Relaxed structures from a DFT study of an adatom of O on free-standing monolayer SnSe (puckered)

They can include metastable forms and reference structures, such as a clean host or a free molecule. Learned potentials proposed many of the starting structures, and made any amorphous part.

A slab (OSe50Sn50, charge +2), relaxed in r2SCAN+rVV10:
101
Lattice="20.8404 0 0 0 22.4615 0 0 0 19" pbc="T T F"
Se 2.146 7.273 7.477
Sn 4.313 9.146 7.636
Sn 20.763 9.145 7.652
Sn 8.366 8.993 7.805
Sn 16.629 9.022 7.784
Sn 0.018 13.575 7.752
Sn 4.193 13.606 7.766
Sn 0.139 4.519 7.859
Sn 16.609 4.638 7.917
Sn 12.477 8.962 7.876
Sn 8.389 13.535 7.888
Sn 12.497 13.522 7.876
Sn 16.637 13.494 7.868
Sn 4.224 18.02 7.921
Sn 16.658 17.983 7.902
Sn 20.827 17.992 7.903
Sn 0.085 22.335 7.873
Se 18.807 2.721 8.02
Sn 3.994 4.357 8.029
Sn 8.227 4.496 8.015
Sn 12.437 4.525 7.963
Se 6.259 11.65 7.961
Se 18.798 11.61 7.96
Se 2.116 11.724 7.979
Sn 12.509 17.921 8.027
Sn 8.358 18.062 7.978
Sn 16.596 22.447 8.049
Sn 4.19 0.013 8.125
Sn 8.351 0.025 8.088
Sn 12.476 0.127 8.079
Se 6.252 7.177 8.061
Se 18.763 7.226 8.085
Se 10.428 11.632 8.093
Se 14.575 11.63 8.09
Se 2.096 16.143 8.098
Se 18.717 16.123 8.125
Se 14.601 2.711 8.243
Se 10.398 7.089 8.181
Se 14.596 7.1 8.174
Se 14.601 16.031 8.151
Se 10.432 16.067 8.164
Se 6.32 16.156 8.169
Se 2.122 20.502 8.191
Se 6.295 20.582 8.248
Se 18.684 20.578 8.215
Se 10.357 2.661 8.299
Se 10.47 20.658 8.318
Se 14.542 20.652 8.319
Se 6.133 2.626 8.396
Se 1.909 2.613 8.694
Sn 2.184 7.19 10.045
Sn 18.858 1.792 10.394
Se 0.22 9.317 10.376
Se 4.033 9.334 10.381
Se 0.008 13.872 10.441
Se 0.263 5.424 10.478
Se 8.328 9.447 10.484
Se 12.507 9.372 10.531
Se 16.684 9.446 10.461
Se 4.195 13.9 10.454
Se 20.815 0.095 10.576
Se 12.501 4.92 10.644
Se 16.786 4.938 10.572
Se 3.983 5.263 10.608
Sn 6.316 11.344 10.611
Sn 18.729 11.322 10.614
Se 16.758 13.733 10.565
Se 8.274 13.772 10.592
Se 12.495 13.835 10.572
Se 4.185 18.32 10.611
Se 8.393 18.322 10.643
Se 16.619 18.268 10.585
Se 20.816 18.277 10.586
Se 12.523 0.542 10.747
Se 8.241 4.961 10.664
Sn 2.097 11.39 10.653
Se 12.528 18.249 10.717
Se 4.195 0.166 10.781
Se 8.321 0.377 10.774
Se 16.686 0.518 10.798
Sn 6.24 6.937 10.766
Sn 18.719 6.977 10.782
Sn 10.46 11.275 10.77
Sn 14.55 11.28 10.768
Sn 2.097 15.749 10.768
Sn 10.381 15.713 10.834
Sn 14.612 15.651 10.823
Sn 18.782 15.721 10.799
Sn 6.255 15.763 10.837
Sn 14.481 2.534 10.926
Sn 10.354 6.791 10.866
Sn 14.64 6.772 10.859
Sn 2.114 20.138 10.874
Sn 18.751 20.119 10.9
Sn 6.166 20.344 10.95
Sn 10.369 2.321 10.981
Sn 14.572 20.103 10.965
Sn 10.403 20.162 10.978
Sn 6.13 2.096 11.055
Sn 1.074 2.721 11.476
O 19.853 3.006 11.523

A slab (OSe50Sn50, charge +2), relaxed in r2SCAN+rVV10:
101
Lattice="20.8404 0 0 0 22.4615 0 0 0 19" pbc="T T F"
Sn 0.218 4.497 7.637
Se 18.914 2.716 7.85
Sn 16.63 4.637 8.144
Sn 12.447 4.565 8.249
Sn 16.646 9.101 8.194
Sn 0.027 22.357 8.169
Sn 16.669 22.432 8.193
Sn 8.336 0.006 8.324
Sn 12.5 0.043 8.297
Sn 4.2 4.548 8.287
Sn 8.316 4.474 8.281
Sn 4.174 9.01 8.314
Sn 12.477 9.003 8.342
Sn 8.316 9.056 8.327
Sn 20.837 9.132 8.258
Sn 0.008 13.519 8.311
Sn 16.65 13.524 8.312
Sn 0.008 17.934 8.304
Sn 16.655 17.923 8.281
Sn 4.179 22.449 8.292
Se 18.73 7.264 8.407
Sn 4.164 13.528 8.381
Sn 8.355 13.456 8.427
Sn 12.506 13.522 8.355
Sn 4.208 17.956 8.395
Sn 8.343 18.006 8.404
Sn 12.482 17.979 8.378
Se 2.071 2.693 8.508
Se 14.592 2.752 8.464
Se 14.677 7.073 8.529
Se 18.737 20.57 8.501
Se 6.216 2.639 8.583
Se 10.426 2.642 8.579
Se 2.014 7.167 8.634
Se 6.262 7.17 8.61
Se 10.391 7.181 8.588
Se 10.48 11.541 8.631
Se 2.103 11.638 8.624
Se 14.555 11.657 8.618
Se 18.754 11.66 8.572
Se 2.117 16.103 8.635
Se 14.55 16.091 8.619
Se 18.752 16.073 8.596
Se 2.085 20.544 8.591
Se 6.248 20.607 8.632
Se 10.443 20.631 8.623
Se 14.631 20.638 8.592
Se 6.238 11.617 8.653
Se 6.303 16.072 8.692
Se 10.409 16.127 8.699
Se 0.005 5.125 10.313
Sn 18.812 2.399 10.387
Se 17.167 4.511 10.838
Se 4.069 0.422 10.939
Se 20.661 0.471 10.85
Se 16.848 0.655 10.865
Se 12.492 4.971 10.937
Se 16.69 9.413 10.884
Se 20.799 9.395 10.943
Se 16.666 18.325 10.948
Se 8.326 0.411 10.995
Se 12.578 0.465 10.955
Se 8.33 4.852 10.953
Se 4.183 4.953 10.966
Se 12.628 9.234 11.047
Se 4.115 9.327 11.005
Se 8.336 9.41 11.024
Se 0.005 13.859 10.991
Se 12.497 13.873 11.037
Se 16.659 13.859 10.991
Se 20.819 18.343 10.973
Sn 14.582 2.421 11.144
O 20.453 3.527 11.073
Sn 18.719 6.873 11.057
Se 8.383 13.764 11.116
Se 4.172 13.873 11.064
Se 4.171 18.365 11.071
Se 8.341 18.432 11.066
Se 12.54 18.415 11.052
Sn 1.865 2.337 11.205
Sn 14.409 6.968 11.185
Sn 18.747 11.302 11.248
Sn 18.739 20.191 11.198
Sn 6.18 2.223 11.26
Sn 10.416 2.267 11.255
Sn 6.306 6.742 11.278
Sn 10.345 6.751 11.257
Sn 2.325 6.965 11.305
Sn 2.031 11.264 11.285
Sn 6.259 11.255 11.316
Sn 10.399 11.252 11.29
Sn 14.64 11.263 11.279
Sn 2.072 15.74 11.312
Sn 14.592 15.74 11.298
Sn 18.751 15.727 11.276
Sn 2.091 20.197 11.264
Sn 14.617 20.226 11.26
Sn 6.243 20.295 11.316
Sn 10.42 20.29 11.305
Sn 6.268 15.694 11.354
Sn 10.439 15.716 11.363

A slab (OSe50Sn50), relaxed in r2SCAN+rVV10:
101
Lattice="20.8404 0 0 0 22.4615 0 0 0 19" pbc="T T F"
Sn 0.004 22.301 7.752
Sn 8.343 13.492 8.045
Sn 12.503 13.492 8.044
Sn 8.316 0.016 8.097
Sn 12.527 0.017 8.095
Sn 16.706 0.053 8.15
Sn 4.179 4.545 8.068
Sn 8.345 4.522 8.061
Sn 12.497 4.523 8.061
Sn 16.664 4.546 8.069
Sn 0.001 4.6 8.099
Sn 0.001 9.045 8.087
Sn 4.172 9.036 8.07
Sn 8.336 9.022 8.051
Sn 12.507 9.021 8.051
Sn 16.671 9.036 8.07
Sn 0.001 13.527 8.108
Sn 4.165 13.513 8.079
Sn 16.678 13.511 8.077
Sn 4.181 17.963 8.104
Sn 8.338 17.992 8.064
Sn 12.507 17.993 8.063
Sn 16.663 17.965 8.102
Sn 4.137 0.05 8.15
Sn 0.001 18.002 8.203
Se 6.255 2.666 8.348
Se 10.421 2.656 8.339
Se 14.587 2.667 8.347
Se 6.235 7.141 8.325
Se 14.609 7.14 8.322
Se 2.089 7.171 8.348
Se 10.421 7.16 8.297
Se 18.755 7.172 8.347
Se 2.082 11.641 8.344
Se 6.249 11.644 8.308
Se 10.424 11.584 8.281
Se 14.595 11.643 8.308
Se 18.761 11.64 8.344
Se 6.273 16.094 8.298
Se 10.422 16.145 8.306
Se 14.573 16.097 8.297
Se 10.421 20.623 8.337
Se 2.058 2.712 8.402
Se 18.785 2.712 8.403
Se 2.07 16.121 8.391
Se 18.773 16.121 8.391
Se 6.205 20.644 8.385
Se 14.638 20.646 8.383
Se 2.041 20.646 8.519
Se 18.803 20.651 8.519
Se 0.002 0.687 10.342
Se 4.16 4.905 10.74
Se 8.346 4.934 10.723
Se 12.494 4.935 10.724
Se 16.682 4.907 10.741
Se 4.181 9.415 10.734
Se 8.329 9.39 10.716
Se 12.515 9.388 10.716
Se 16.662 9.414 10.734
Se 4.188 13.875 10.745
Se 8.353 13.86 10.698
Se 12.494 13.862 10.698
Se 16.655 13.874 10.743
Se 8.341 18.363 10.732
Se 12.505 18.364 10.731
Se 8.348 0.406 10.758
Se 12.494 0.407 10.757
Se 4.184 0.49 10.805
Se 16.658 0.493 10.804
Se 0.002 4.973 10.762
Se 0.002 9.403 10.756
Se 0.001 13.873 10.776
Se 4.213 18.261 10.752
Se 16.634 18.267 10.751
Se 0 18.297 10.894
Sn 6.313 2.307 11.021
Sn 10.42 2.267 11.008
Sn 14.528 2.31 11.019
Sn 2.091 6.825 11.014
Sn 6.285 6.802 10.987
Sn 10.42 6.811 10.969
Sn 14.556 6.803 10.984
Sn 18.753 6.826 11.013
Sn 2.092 11.279 11.008
Sn 6.265 11.285 10.98
Sn 10.421 11.287 10.953
Sn 14.578 11.283 10.98
Sn 18.751 11.279 11.009
Sn 10.422 15.707 10.975
Sn 6.228 15.804 10.979
Sn 14.616 15.803 10.978
Sn 6.211 20.147 11.04
Sn 10.423 20.234 10.999
Sn 14.633 20.151 11.038
Sn 2.257 2.454 11.066
Sn 18.585 2.455 11.066
Sn 2.109 15.734 11.057
Sn 18.733 15.733 11.057
Sn 1.899 20.323 11.215
Sn 18.941 20.326 11.216
O 0.004 21.585 11.248

A slab (OSe50Sn50), relaxed in r2SCAN+rVV10:
101
Lattice="20.8404 0 0 0 22.4615 0 0 0 19" pbc="T T F"
Sn 16.642 17.95 7.544
Sn 0.088 9.041 7.626
Sn 4.217 9.045 7.62
Sn 16.762 8.968 7.608
Sn 12.545 13.388 7.554
Sn 16.687 13.467 7.558
Sn 20.838 13.523 7.563
Sn 4.113 13.615 7.608
Sn 8.243 13.67 7.619
Sn 8.432 17.946 7.626
Sn 12.559 17.97 7.603
Sn 4.083 18.122 7.628
Sn 20.754 18.062 7.63
Sn 0.012 0.028 7.687
Sn 8.354 0.021 7.736
Sn 12.478 0.102 7.711
Sn 16.607 0.098 7.691
Se 19.08 2.435 7.741
Sn 0.276 4.42 7.667
Sn 12.352 4.641 7.723
Sn 16.522 4.752 7.688
Sn 8.184 9.043 7.677
Sn 12.319 9.125 7.675
Sn 8.202 4.497 7.798
Se 14.641 11.568 7.836
Se 18.798 11.619 7.832
Se 6.499 15.913 7.845
Se 10.539 16.105 7.848
Se 14.598 16.052 7.798
Se 18.726 16.112 7.832
Se 14.815 6.924 7.934
Se 2.188 7.211 7.936
Se 18.851 7.155 7.908
Se 10.61 11.358 7.858
Se 2.09 11.675 7.87
Se 6.208 11.793 7.871
Se 2.013 16.235 7.85
Se 2.295 20.323 7.925
Se 6.342 20.581 7.944
Se 10.481 20.645 7.933
Se 14.59 20.712 7.944
Se 18.647 20.707 7.893
Sn 4.209 22.408 7.852
Se 10.37 2.701 8.031
Se 14.502 2.836 7.959
Sn 4.035 4.316 7.968
Se 6.201 7.114 8.028
Se 10.28 7.218 7.959
Se 6.203 2.561 8.119
Se 1.992 2.53 8.586
Sn 18.337 2.522 10.163
Se 12.57 13.827 10.206
Se 16.69 13.83 10.223
Se 20.83 13.922 10.224
Se 16.621 18.29 10.2
Se 0.148 5.152 10.267
Se 12.708 9.173 10.343
Se 0.028 9.435 10.294
Se 16.742 9.428 10.261
Se 4.189 9.517 10.275
Se 8.245 9.544 10.327
Se 8.571 13.692 10.283
Se 4.105 14.015 10.273
Se 4.401 18.127 10.287
Se 8.455 18.297 10.277
Se 12.573 18.331 10.284
Se 20.714 18.379 10.302
Se 0.131 22.29 10.332
Se 8.379 0.334 10.422
Se 12.505 0.478 10.382
Se 16.633 0.606 10.423
Se 16.985 4.706 10.407
Se 12.401 5.059 10.393
Se 4.252 0.101 10.508
Se 8.28 4.911 10.45
Sn 14.648 11.244 10.513
Sn 2.098 11.349 10.539
Sn 18.784 11.326 10.512
Sn 6.198 11.43 10.549
Sn 10.292 11.425 10.527
Sn 10.506 15.698 10.521
Sn 14.621 15.713 10.478
Sn 18.727 15.761 10.506
Sn 2.009 15.852 10.52
Sn 6.177 15.915 10.517
Sn 14.389 2.481 10.62
Se 4.177 4.932 10.566
Sn 2.22 6.928 10.629
Sn 10.248 6.868 10.635
Sn 18.928 6.916 10.578
Sn 14.41 6.994 10.589
Sn 14.605 20.147 10.575
Sn 6.243 20.247 10.628
Sn 10.435 20.174 10.587
Sn 2.008 20.27 10.609
Sn 18.696 20.267 10.574
Sn 10.353 2.279 10.688
Sn 6.205 6.786 10.711
Sn 6.154 2.05 10.772
Sn 0.955 2.315 11.305
O 19.755 2.496 11.456

A slab (OSe50Sn50), relaxed in r2SCAN+rVV10:
101
Lattice="20.8404 0 0 0 22.4615 0 0 0 19" pbc="T T F"
Sn 0.019 13.507 7.534
Sn 8.386 13.517 7.545
Sn 12.493 13.483 7.516
Sn 16.657 13.481 7.519
Sn 12.512 17.989 7.543
Sn 16.661 17.961 7.509
Sn 4.242 9.045 7.572
Sn 8.302 8.955 7.62
Sn 12.484 8.984 7.624
Sn 16.688 9.022 7.585
Sn 0.034 9.057 7.629
Sn 4.214 13.531 7.558
Sn 0.008 17.98 7.559
Sn 4.218 18.015 7.588
Sn 8.362 18.054 7.595
Sn 0.109 22.397 7.589
Sn 16.63 0.007 7.656
Sn 8.318 0.074 7.691
Sn 12.474 0.136 7.687
Sn 0.182 4.508 7.656
Sn 12.456 4.554 7.666
Sn 16.642 4.667 7.689
Sn 4.162 0.081 7.821
Se 18.813 2.753 7.807
Sn 8.228 4.514 7.762
Se 10.428 11.602 7.817
Se 14.579 11.616 7.805
Se 18.767 11.64 7.808
Se 2.12 11.667 7.821
Se 6.31 11.679 7.832
Se 2.111 16.141 7.806
Se 14.57 16.099 7.765
Se 18.75 16.114 7.781
Se 6.299 16.152 7.823
Se 10.453 16.152 7.79
Se 14.616 2.733 7.92
Sn 3.968 4.378 7.941
Se 10.405 7.101 7.917
Se 14.608 7.122 7.914
Se 2.168 7.251 7.928
Se 2.123 20.543 7.868
Se 18.719 20.614 7.852
Se 6.254 20.654 7.891
Se 10.443 20.699 7.891
Se 14.579 20.682 7.877
Se 10.387 2.683 7.973
Se 6.236 7.105 7.965
Se 18.774 7.2 7.956
Se 6.167 2.629 8.089
Se 1.89 2.622 8.621
Sn 18.81 1.724 10.142
Se 0.097 5.308 10.238
Se 4.231 9.51 10.228
Se 16.663 9.452 10.24
Se 0.01 13.897 10.197
Se 4.209 13.919 10.221
Se 8.38 13.918 10.208
Se 12.493 13.884 10.172
Se 16.663 13.874 10.178
Se 16.626 18.288 10.173
Se 20.824 18.3 10.233
Se 8.38 18.367 10.243
Se 12.524 18.362 10.222
Se 20.808 0.08 10.282
Se 12.515 4.917 10.342
Se 16.729 4.921 10.344
Se 8.365 9.422 10.269
Se 12.515 9.399 10.27
Se 0.021 9.488 10.28
Se 4.2 18.354 10.265
Se 8.346 0.375 10.375
Se 16.627 0.444 10.418
Se 12.533 0.492 10.354
Se 8.317 4.917 10.415
Sn 14.579 15.736 10.44
Se 4.196 0.201 10.474
Se 4.159 4.998 10.531
Sn 6.32 11.337 10.506
Sn 10.445 11.283 10.494
Sn 14.568 11.308 10.483
Sn 18.753 11.332 10.485
Sn 2.12 11.354 10.497
Sn 18.745 15.745 10.453
Sn 2.104 15.759 10.473
Sn 6.307 15.789 10.489
Sn 10.428 15.799 10.465
Sn 14.583 20.148 10.514
Sn 18.759 20.135 10.523
Sn 2.117 20.153 10.532
Sn 10.396 20.223 10.543
Sn 10.384 2.289 10.635
Sn 14.475 2.496 10.585
Sn 10.37 6.793 10.591
Sn 14.627 6.784 10.589
Sn 18.697 6.917 10.632
Sn 2.221 7.029 10.621
Sn 6.168 20.386 10.581
Sn 6.147 2.118 10.736
Sn 6.24 6.809 10.655
Sn 0.888 2.802 11.374
O 19.651 2.816 11.491

A slab (OSe50Sn50), relaxed in r2SCAN+rVV10:
101
Lattice="20.8404 0 0 0 22.4615 0 0 0 19" pbc="T T F"
Sn 20.771 22.435 7.746
Sn 8.35 4.549 7.946
Sn 4.139 9.001 7.929
Sn 8.341 9.024 7.92
Sn 12.561 8.993 7.924
Sn 4.156 13.502 7.906
Sn 8.347 13.482 7.876
Sn 12.531 13.491 7.915
Sn 20.832 13.523 7.945
Sn 4.182 17.986 7.892
Sn 8.344 17.975 7.914
Sn 12.507 18.002 7.944
Sn 8.343 0.049 7.973
Sn 12.494 0.04 8.006
Sn 4.192 0.051 7.997
Sn 4.181 4.549 7.96
Sn 12.509 4.548 7.991
Sn 16.699 8.985 7.966
Sn 20.83 8.991 7.969
Sn 16.698 13.525 7.954
Sn 16.672 18.04 8.006
Sn 0.006 18.067 8.031
Sn 16.625 0.09 8.109
Sn 16.762 4.399 8.096
Sn 20.805 4.449 8.083
Se 6.244 11.635 8.142
Se 10.453 11.607 8.144
Se 6.281 16.092 8.139
Se 6.277 2.693 8.248
Se 2.066 7.123 8.238
Se 14.642 7.094 8.222
Se 6.242 7.155 8.199
Se 10.446 7.172 8.192
Se 2.066 11.649 8.191
Se 18.763 11.646 8.215
Se 14.624 11.656 8.196
Se 10.425 16.128 8.168
Se 2.067 16.165 8.196
Se 14.606 16.155 8.208
Se 6.26 20.648 8.228
Se 10.419 20.635 8.229
Se 2.102 2.671 8.275
Se 10.421 2.684 8.256
Se 14.589 2.668 8.331
Se 18.761 7.129 8.279
Se 18.771 16.194 8.255
Se 2.157 20.645 8.338
Se 14.566 20.644 8.304
Se 18.739 20.715 8.416
Se 18.856 2.466 8.558
Se 0.446 0.131 10.386
Se 8.357 13.839 10.536
Se 8.337 0.413 10.64
Se 4.166 4.91 10.629
Se 12.491 4.948 10.648
Se 8.348 4.972 10.607
Se 0.009 9.407 10.629
Se 4.17 9.421 10.584
Se 8.334 9.412 10.58
Se 12.537 9.402 10.581
Se 16.681 9.411 10.626
Se 0.005 13.907 10.611
Se 4.17 13.886 10.568
Se 12.516 13.883 10.577
Se 16.685 13.907 10.62
Se 4.256 18.273 10.554
Se 12.464 18.33 10.614
Se 8.339 18.352 10.588
Se 12.445 0.424 10.676
Se 4.215 0.481 10.666
Se 0.015 4.934 10.721
Se 16.678 4.912 10.723
Se 0.017 18.402 10.701
Se 16.656 18.397 10.673
Se 16.491 0.39 10.793
Sn 6.251 11.291 10.817
Sn 10.439 11.275 10.814
Sn 6.266 15.73 10.812
Sn 10.424 15.719 10.836
Sn 6.299 2.319 10.917
Sn 10.387 2.297 10.922
Sn 2.193 2.379 10.934
Sn 2.08 6.796 10.913
Sn 6.262 6.813 10.867
Sn 10.424 6.833 10.869
Sn 14.601 6.788 10.897
Sn 2.088 11.282 10.86
Sn 14.602 11.277 10.865
Sn 18.765 11.274 10.881
Sn 2.093 15.768 10.862
Sn 14.601 15.774 10.873
Sn 18.763 15.77 10.911
Sn 6.27 20.192 10.878
Sn 10.407 20.216 10.888
Sn 14.469 2.306 11.002
Sn 18.76 6.783 10.953
Sn 2.161 20.125 11.026
Sn 14.549 20.189 10.961
Sn 18.754 20.371 11.093
O 19.72 0.315 11.247
Sn 18.602 2.125 11.254

A slab (OSe50Sn50, charge +1, net moment 1 μB), relaxed in r2SCAN+rVV10:
101
Lattice="20.8404 0 0 0 22.4615 0 0 0 19" pbc="T T F"
Sn 20.802 22.426 7.741
Sn 4.157 13.497 7.85
Sn 8.347 13.474 7.822
Sn 4.184 17.991 7.837
Sn 4.143 8.995 7.929
Sn 8.345 9.017 7.921
Sn 12.558 8.99 7.933
Sn 12.53 13.483 7.86
Sn 16.698 13.522 7.897
Sn 20.83 13.518 7.887
Sn 8.344 17.987 7.877
Sn 12.505 18.014 7.909
Sn 4.2 0.079 8.038
Sn 8.344 0.075 8.019
Sn 4.184 4.561 8.012
Sn 8.352 4.562 8.015
Sn 16.698 8.975 7.973
Sn 20.83 8.986 7.969
Se 6.286 16.085 8.038
Sn 0.006 18.08 7.986
Sn 16.662 18.05 7.96
Sn 12.49 0.064 8.057
Sn 16.633 0.104 8.148
Sn 16.753 4.415 8.141
Sn 20.809 4.462 8.134
Sn 12.513 4.554 8.055
Se 2.063 11.635 8.113
Se 6.245 11.619 8.067
Se 10.45 11.587 8.081
Se 14.627 11.64 8.119
Se 18.763 11.633 8.144
Se 10.424 16.129 8.073
Se 14.597 16.149 8.124
Se 2.068 16.165 8.105
Se 2.067 7.109 8.226
Se 6.242 7.138 8.199
Se 14.638 7.084 8.23
Se 10.449 7.153 8.192
Se 18.769 16.2 8.157
Se 10.416 20.642 8.203
Se 6.265 20.662 8.205
Se 2.108 2.67 8.295
Se 6.281 2.688 8.264
Se 10.421 2.68 8.28
Se 18.762 7.108 8.267
Se 2.175 20.641 8.291
Se 14.564 20.656 8.273
Se 14.585 2.651 8.351
Se 18.747 20.712 8.391
Se 18.844 2.479 8.557
Se 0.454 0.134 10.388
Se 8.354 13.836 10.496
Se 4.17 13.879 10.525
Se 12.513 13.869 10.533
Se 4.26 18.255 10.514
Se 0.009 9.414 10.633
Se 4.167 9.431 10.588
Se 8.332 9.415 10.585
Se 12.537 9.416 10.596
Se 16.684 9.418 10.636
Se 0.003 13.909 10.565
Se 16.689 13.909 10.575
Se 8.337 18.327 10.567
Se 12.456 18.312 10.594
Se 16.639 18.369 10.638
Se 8.335 0.4 10.693
Se 12.439 0.409 10.734
Se 4.209 0.476 10.713
Se 4.164 4.91 10.684
Se 12.494 4.949 10.714
Se 8.348 4.978 10.677
Sn 6.251 11.312 10.748
Sn 6.262 15.74 10.711
Sn 10.427 15.722 10.74
Se 0.022 18.391 10.668
Se 16.487 0.372 10.839
Se 0.016 4.94 10.772
Se 16.679 4.911 10.775
Sn 2.087 11.307 10.789
Sn 10.438 11.298 10.758
Sn 14.605 11.301 10.795
Sn 18.767 11.297 10.818
Sn 2.09 15.784 10.772
Sn 14.604 15.786 10.792
Sn 18.762 15.792 10.814
Sn 6.296 2.318 10.947
Sn 2.079 6.813 10.914
Sn 6.263 6.83 10.88
Sn 14.605 6.798 10.916
Sn 10.427 6.85 10.881
Sn 6.271 20.179 10.855
Sn 10.401 20.206 10.864
Sn 14.545 20.17 10.931
Sn 10.384 2.292 10.959
Sn 14.464 2.302 11.033
Sn 2.199 2.4 10.964
Sn 18.759 6.795 10.954
Sn 2.164 20.116 10.988
Sn 18.748 20.39 11.076
O 19.693 0.254 11.205
Sn 18.611 2.1 11.259

A slab (OSe50Sn50, charge +1, net moment 1 μB), relaxed in r2SCAN+rVV10:
101
Lattice="20.8404 0 0 0 22.4615 0 0 0 19" pbc="T T F"
Sn 20.704 0.133 7.615
Sn 12.512 9.016 7.747
Sn 0.003 13.498 7.746
Sn 4.16 13.485 7.727
Sn 8.326 13.491 7.687
Sn 12.511 13.497 7.702
Sn 16.69 13.502 7.72
Sn 4.164 18.01 7.71
Sn 8.336 17.999 7.692
Sn 12.511 18.006 7.699
Sn 16.681 18.028 7.733
Sn 12.49 0.044 7.781
Sn 8.324 0.054 7.798
Sn 16.627 0.093 7.822
Sn 8.338 4.547 7.829
Sn 12.504 4.556 7.844
Sn 0.002 8.991 7.836
Sn 4.143 8.988 7.823
Sn 8.325 9.009 7.795
Sn 16.686 9.002 7.813
Sn 0.03 18.036 7.765
Sn 4.148 0.053 7.859
Sn 16.733 4.446 7.883
Sn 4.171 4.551 7.871
Se 10.42 11.628 7.945
Se 6.237 16.132 7.905
Se 10.422 16.127 7.902
Se 14.612 16.144 7.943
Se 18.731 20.676 7.942
Se 10.42 2.669 8.042
Sn 20.809 4.481 7.97
Se 10.424 7.146 8.026
Se 14.594 7.135 8.012
Se 2.076 11.62 8.006
Se 6.242 11.613 7.972
Se 14.607 11.633 7.954
Se 18.766 11.62 7.997
Se 2.083 16.131 7.959
Se 18.781 16.169 7.968
Se 6.243 20.634 8.014
Se 10.414 20.632 7.972
Se 14.579 20.639 7.995
Se 2.106 2.656 8.073
Se 6.265 2.672 8.071
Se 14.586 2.665 8.09
Se 2.07 7.101 8.11
Se 6.24 7.126 8.065
Se 18.765 7.129 8.084
Se 2.02 20.761 8.266
Se 18.826 2.545 8.424
Se 0.333 0.095 10.297
Se 12.501 9.431 10.408
Se 4.174 13.882 10.399
Se 8.345 13.883 10.352
Se 12.517 13.892 10.374
Se 16.673 13.891 10.391
Se 20.838 13.892 10.42
Se 4.223 18.298 10.389
Se 8.353 18.335 10.379
Se 12.5 18.343 10.377
Se 16.714 18.422 10.416
Se 16.582 0.347 10.509
Se 4.265 0.426 10.529
Se 8.356 0.392 10.474
Se 12.476 0.389 10.464
Se 4.161 4.875 10.545
Se 8.351 4.933 10.497
Se 12.494 4.926 10.503
Se 16.614 4.988 10.502
Se 0 9.405 10.497
Se 4.173 9.412 10.479
Se 8.337 9.411 10.454
Se 16.663 9.415 10.473
Se 20.835 18.342 10.456
Se 20.826 4.917 10.614
Sn 10.413 11.299 10.627
Sn 14.582 11.301 10.637
Sn 2.092 15.753 10.624
Sn 6.256 15.763 10.583
Sn 10.424 15.767 10.572
Sn 14.59 15.769 10.607
Sn 18.755 15.769 10.634
Sn 10.431 20.216 10.634
Sn 18.797 20.307 10.614
Sn 2.165 2.21 10.729
Sn 10.418 2.281 10.716
Sn 6.25 6.773 10.747
Sn 10.427 6.809 10.715
Sn 14.555 6.838 10.704
Sn 2.088 11.281 10.687
Sn 6.253 11.291 10.655
Sn 18.754 11.284 10.677
Sn 6.28 20.199 10.667
Sn 14.592 20.254 10.664
Sn 14.544 2.244 10.76
Sn 6.316 2.306 10.751
Sn 2.071 6.767 10.799
Sn 18.741 6.804 10.772
Sn 2.115 20.094 10.917
Sn 18.541 2.325 11.163
O 20.07 0.991 11.385

A slab (OSe50Sn50, charge +1, net moment 1 μB), relaxed in r2SCAN+rVV10:
101
Lattice="20.8404 0 0 0 22.4615 0 0 0 19" pbc="T T F"
Sn 0.004 22.292 7.752
Sn 0.005 9.033 8.029
Sn 4.177 9.021 8.014
Sn 8.34 9.01 7.997
Sn 12.507 9.012 7.998
Sn 16.671 9.021 8.015
Sn 4.168 13.52 8.037
Sn 8.344 13.496 7.993
Sn 12.504 13.493 7.995
Sn 16.681 13.519 8.038
Sn 4.182 4.535 8.075
Sn 8.349 4.503 8.064
Sn 12.499 4.505 8.067
Sn 16.665 4.538 8.075
Sn 0.005 4.588 8.108
Sn 0.004 13.528 8.062
Sn 4.189 17.974 8.12
Sn 8.343 18.005 8.093
Sn 12.507 18.008 8.095
Sn 16.66 17.975 8.121
Sn 8.32 0.021 8.156
Sn 12.53 0.021 8.157
Sn 4.142 0.053 8.201
Sn 16.707 0.055 8.201
Se 10.424 7.139 8.223
Se 6.25 11.638 8.206
Se 10.424 11.57 8.176
Se 14.599 11.636 8.207
Sn 0.003 18.016 8.235
Se 6.258 2.64 8.345
Se 10.425 2.626 8.345
Se 14.59 2.641 8.348
Se 2.092 7.15 8.279
Se 6.239 7.118 8.256
Se 14.608 7.118 8.26
Se 18.757 7.149 8.28
Se 2.087 11.633 8.252
Se 18.761 11.633 8.251
Se 2.072 16.123 8.343
Se 6.279 16.093 8.26
Se 10.425 16.145 8.27
Se 14.569 16.095 8.259
Se 18.777 16.122 8.343
Se 10.425 20.612 8.35
Se 2.065 2.691 8.398
Se 18.783 2.693 8.395
Se 6.209 20.633 8.397
Se 14.641 20.633 8.401
Se 2.045 20.632 8.522
Se 18.803 20.631 8.522
Se 0.002 0.669 10.354
Se 8.352 4.934 10.728
Se 12.497 4.935 10.731
Se 0.004 9.396 10.708
Se 4.184 9.404 10.688
Se 8.332 9.382 10.674
Se 12.516 9.382 10.674
Se 16.666 9.404 10.69
Se 0.004 13.85 10.743
Se 8.356 13.827 10.664
Se 12.492 13.826 10.665
Se 4.192 13.853 10.718
Se 16.657 13.852 10.718
Se 8.349 0.397 10.819
Se 12.499 0.395 10.82
Se 4.163 4.906 10.751
Se 16.686 4.905 10.751
Se 0.005 4.975 10.771
Se 4.221 18.23 10.779
Se 16.627 18.228 10.78
Se 8.345 18.34 10.77
Se 12.505 18.343 10.773
Se 4.186 0.485 10.857
Se 16.664 0.488 10.857
Sn 6.289 6.815 10.926
Sn 10.424 6.825 10.902
Sn 14.557 6.819 10.929
Sn 2.094 11.285 10.919
Sn 6.268 11.288 10.879
Sn 10.424 11.303 10.851
Sn 14.58 11.288 10.88
Sn 18.754 11.286 10.918
Sn 10.425 15.682 10.938
Sn 6.231 15.794 10.943
Sn 14.622 15.796 10.942
Se 0.003 18.271 10.931
Sn 6.314 2.312 11.031
Sn 10.424 2.267 11.029
Sn 14.533 2.312 11.033
Sn 2.094 6.84 10.955
Sn 18.754 6.841 10.955
Sn 2.113 15.723 11.012
Sn 18.735 15.723 11.012
Sn 10.425 20.226 11.023
Sn 2.256 2.456 11.07
Sn 18.589 2.464 11.067
Sn 6.217 20.133 11.061
Sn 14.636 20.132 11.065
Sn 1.903 20.309 11.226
Sn 18.948 20.314 11.228
O 0 21.559 11.248
